Relaxed structures: R-3c Ga2O3(01-12) on Ibam Ba2ZnBi2(010)

2 cells of Ga2O3(01-12) on 1 of Ba2ZnBi2(010), with [2-201] along [001]; the film is strained by +2.4% and −4.6% in the plane and +1.4% along its normal. The learned potential PET-MAD placed the film on the substrate, for up to three pairs of terminations. DFT then relaxed up to 6 Å on each side of the interface, with the rest of the substrate held and the rest of the film rigid, and the same atoms of each slab alone.

The interface (16 Ba, 16 Bi, 40 Ga, 60 O and 8 Zn atoms), relaxed in r2SCAN+rVV10:
140
Lattice="7.094 0 0 0 7.3039 0 0 0 60.48" pbc="T T F"
Ba 0.004 1.566 7.91
Ba 3.545 5.75 7.907
Bi 3.55 2.147 8.162
Bi 7.093 5.175 8.163
Zn 1.774 3.661 9.82
Zn 5.32 3.657 9.818
Bi 0.003 2.123 11.415
Bi 3.547 5.183 11.416
Ba 3.547 1.513 11.77
Ba 0 5.791 11.77
Ba 0 2.139 15.068
Ba 3.547 5.165 15.068
Bi 3.547 1.528 15.393
Bi 0 5.776 15.393
Zn 1.774 0 17.016
Zn 5.321 0 17.016
Bi 0 1.528 18.639
Bi 3.547 5.776 18.639
Ba 3.547 2.139 18.964
Ba 0 5.165 18.964
Ba 0 1.513 22.262
Ba 3.547 5.791 22.262
Bi 3.547 2.124 22.587
Bi 0 5.179 22.587
Zn 1.774 3.652 24.21
Zn 5.321 3.652 24.21
Bi 0 2.124 25.833
Bi 3.547 5.179 25.833
Ba 3.547 1.513 26.157
Ba 0 5.791 26.157
Ba 7.086 2.072 29.479
Ba 3.539 5.191 29.461
Bi 3.554 1.509 29.769
Bi 7.077 5.732 29.787
Zn 1.714 7.281 31.422
Zn 5.294 7.268 31.466
Bi 3.484 5.838 33.093
Bi 0.017 1.328 33.182
Ba 3.44 2.118 33.296
Ba 6.939 5.071 33.355
O 4.701 1.585 35.623
O 2.295 2.689 35.629
O 1.133 5.188 35.587
O 5.829 6.322 35.623
Ga 4.069 7.033 35.638
Ga 0.466 7.084 35.823
Ga 0.611 3.427 36.146
Ga 3.995 3.318 36.215
O 2.365 0.014 36.553
O 5.902 3.715 36.608
O 0.235 1.488 36.723
O 3.747 5.107 36.671
Ga 5.642 5.467 37.436
Ga 2.117 1.645 37.504
Ga 5.615 1.599 37.508
Ga 2.067 5.456 37.454
O 0.294 6.215 37.844
O 3.827 2.458 37.92
O 1.385 3.639 37.891
O 4.86 7.231 37.877
O 6.094 2.369 39.245
O 5.046 4.929 39.245
O 1.487 1.277 39.265
O 2.539 6.043 39.252
Ga 0.734 3.149 39.616
Ga 4.314 3.186 39.63
Ga 0.741 6.811 39.606
Ga 4.278 6.789 39.623
O 4.019 1.205 40.412
O 2.615 3.427 40.404
O 0.468 4.859 40.402
O 6.16 7.076 40.408
Ga 2.33 1.467 41.182
Ga 5.887 1.486 41.173
Ga 2.34 5.138 41.173
Ga 5.877 5.119 41.182
O 0.533 2.259 41.503
O 5.143 3.355 41.505
O 4.08 5.911 41.503
O 1.595 7.007 41.505
O 5.25 1.055 42.946
O 2.766 2.152 42.946
O 1.703 4.707 42.946
O 6.313 5.804 42.946
Ga 0.969 2.941 43.269
Ga 4.506 2.925 43.278
Ga 0.959 6.576 43.278
Ga 4.516 6.593 43.269
O 0.684 0.984 44.066
O 6.377 3.204 44.063
O 4.231 4.636 44.066
O 2.83 6.856 44.063
Ga 6.093 1.244 44.863
Ga 2.556 1.263 44.854
Ga 2.546 4.896 44.863
Ga 6.103 4.915 44.854
O 4.296 2.037 45.184
O 1.811 3.133 45.186
O 0.749 5.689 45.184
O 5.358 6.785 45.186
O 1.919 0.832 46.628
O 6.529 1.93 46.627
O 5.466 4.484 46.628
O 2.982 5.582 46.627
Ga 1.175 2.702 46.959
Ga 4.732 2.719 46.95
Ga 1.185 6.371 46.95
Ga 4.722 6.354 46.959
O 4.447 0.762 47.748
O 3.046 2.982 47.745
O 0.9 4.414 47.748
O 6.593 6.634 47.745
Ga 2.765 1.028 48.538
Ga 6.316 1.04 48.528
Ga 2.769 4.692 48.528
Ga 6.312 4.68 48.538
O 0.961 1.802 48.886
O 5.581 2.916 48.89
O 4.508 5.454 48.886
O 2.034 6.568 48.89
O 5.682 0.579 50.267
O 3.23 1.722 50.263
O 2.135 4.23 50.267
O 6.777 5.374 50.263
Ga 1.373 2.44 50.668
Ga 4.996 2.499 50.691
Ga 4.92 6.092 50.668
Ga 1.449 6.152 50.691
O 1.075 0.538 51.522
O 6.814 2.829 51.483
O 4.622 4.19 51.522
O 3.267 6.481 51.483
Ga 6.407 0.624 52.111
Ga 3.136 0.949 52.09
Ga 2.86 4.276 52.111
Ga 6.683 4.601 52.09
O 4.85 1.537 52.54
O 2.286 2.561 52.525
O 1.303 5.189 52.54
O 5.833 6.213 52.525

The strained slab of R-3c Ga2O3(01-12) alone (40 Ga and 60 O atoms), relaxed in r2SCAN+rVV10:
100
Lattice="7.094 0 0 0 7.3039 0 0 0 30.24" pbc="T T F"
O 4.782 1.602 6.686
O 2.23 2.638 6.671
O 1.235 5.254 6.686
O 5.777 6.29 6.671
Ga 3.945 3.229 7.106
Ga 0.66 3.538 7.086
Ga 0.398 6.881 7.106
Ga 4.207 7.19 7.086
O 0.256 1.356 7.708
O 5.986 3.636 7.672
O 3.803 5.008 7.709
O 2.439 7.287 7.672
Ga 2.078 1.679 8.501
Ga 5.691 1.729 8.523
Ga 5.625 5.331 8.501
Ga 2.144 5.381 8.523
O 3.835 2.465 8.934
O 1.378 3.601 8.931
O 0.288 6.117 8.934
O 4.925 7.253 8.932
O 1.489 1.259 10.297
O 6.108 2.372 10.3
O 5.036 4.911 10.297
O 2.561 6.024 10.3
Ga 0.75 3.137 10.666
Ga 4.301 3.151 10.655
Ga 0.754 6.803 10.655
Ga 4.297 6.789 10.666
O 4.026 1.197 11.455
O 2.618 3.411 11.454
O 0.479 4.849 11.455
O 6.165 7.064 11.453
Ga 2.338 1.454 12.229
Ga 5.895 1.473 12.219
Ga 2.348 5.125 12.219
Ga 5.885 5.106 12.229
O 0.541 2.246 12.55
O 4.088 5.898 12.55
O 5.151 3.342 12.552
O 1.604 6.994 12.552
O 5.258 1.042 13.993
O 2.774 2.139 13.992
O 1.711 4.694 13.993
O 6.321 5.791 13.992
Ga 0.977 2.928 14.316
Ga 4.514 2.912 14.325
Ga 0.967 6.564 14.325
Ga 4.524 6.58 14.316
O 0.692 0.971 15.113
O 6.385 3.191 15.11
O 4.239 4.623 15.113
O 2.838 6.843 15.11
Ga 6.101 1.232 15.91
Ga 2.564 1.25 15.9
Ga 2.554 4.883 15.91
Ga 6.111 4.902 15.9
O 4.304 2.024 16.231
O 1.819 3.12 16.233
O 0.757 5.676 16.231
O 5.367 6.772 16.233
O 1.927 0.819 17.674
O 6.537 1.917 17.674
O 5.474 4.471 17.674
O 2.99 5.569 17.674
Ga 1.183 2.689 18.006
Ga 4.74 2.706 17.997
Ga 4.73 6.341 18.006
Ga 1.193 6.358 17.997
O 4.455 0.749 18.794
O 3.054 2.969 18.791
O 0.908 4.401 18.794
O 6.601 6.621 18.791
Ga 2.773 1.015 19.584
Ga 6.324 1.028 19.574
Ga 2.777 4.679 19.574
Ga 6.32 4.667 19.584
O 0.969 1.789 19.932
O 5.589 2.903 19.937
O 4.516 5.441 19.932
O 2.042 6.555 19.937
O 5.69 0.566 21.313
O 3.238 1.709 21.309
O 2.143 4.218 21.313
O 6.785 5.361 21.309
Ga 1.381 2.427 21.715
Ga 5.004 2.487 21.737
Ga 1.457 6.139 21.737
Ga 4.928 6.079 21.715
O 6.822 2.817 22.53
O 3.275 6.468 22.53
O 1.083 0.525 22.569
O 4.63 4.177 22.569
Ga 3.144 0.937 23.137
Ga 6.691 4.589 23.137
Ga 6.415 0.611 23.157
Ga 2.868 4.263 23.157
O 4.858 1.524 23.586
O 2.294 2.548 23.571
O 1.311 5.176 23.586
O 5.841 6.2 23.571
